Relaxed surfaces of SrRuO5 (P-1)

Miller indices refer to the conventional cell with roughly a = 5.2 Å, b = 5.2 Å, c = 8.9 Å, alpha = 93.6°, beta = 73.7°, gamma = 120.0°. A slab's termination, or an adsorbate's site, needn't be the most stable one. Unless it was free, the lattice is the bulk crystal's, which may come from another functional.

A (001) slab (20 O, 4 Ru and 4 Sr atoms), relaxed in r2SCAN:
28
Lattice="5.1571 0 0 2.651 4.4347 0 0 0 32.0367" pbc="T T F"
O 5.306 0.86 7.94
O 7.26 4.16 7.888
Sr 2.969 1.571 8.855
O 3.987 3.275 10.444
O 1.077 1.609 10.523
O 6.534 4.425 10.553
Ru 0.375 0.124 11.551
Ru 5.573 3.093 11.573
O 4.901 1.607 12.62
O 2.052 3.25 12.581
O 4.601 4.355 12.685
Sr 2.982 1.646 14.251
O 5.915 2.709 15.25
O 6.844 3.653 15.423
O 2.056 1.152 16.613
O 2.984 2.096 16.786
Sr 5.918 3.159 17.784
O 4.299 0.45 19.351
O 3.998 3.197 19.416
O 1.691 1.555 19.454
Ru 0.717 0.246 20.484
Ru 3.327 1.712 20.462
O 2.366 0.379 21.482
O 2.665 3.196 21.513
O 4.913 1.53 21.591
Sr 5.931 3.234 23.181
O 1.639 0.646 24.147
O 3.594 3.945 24.095
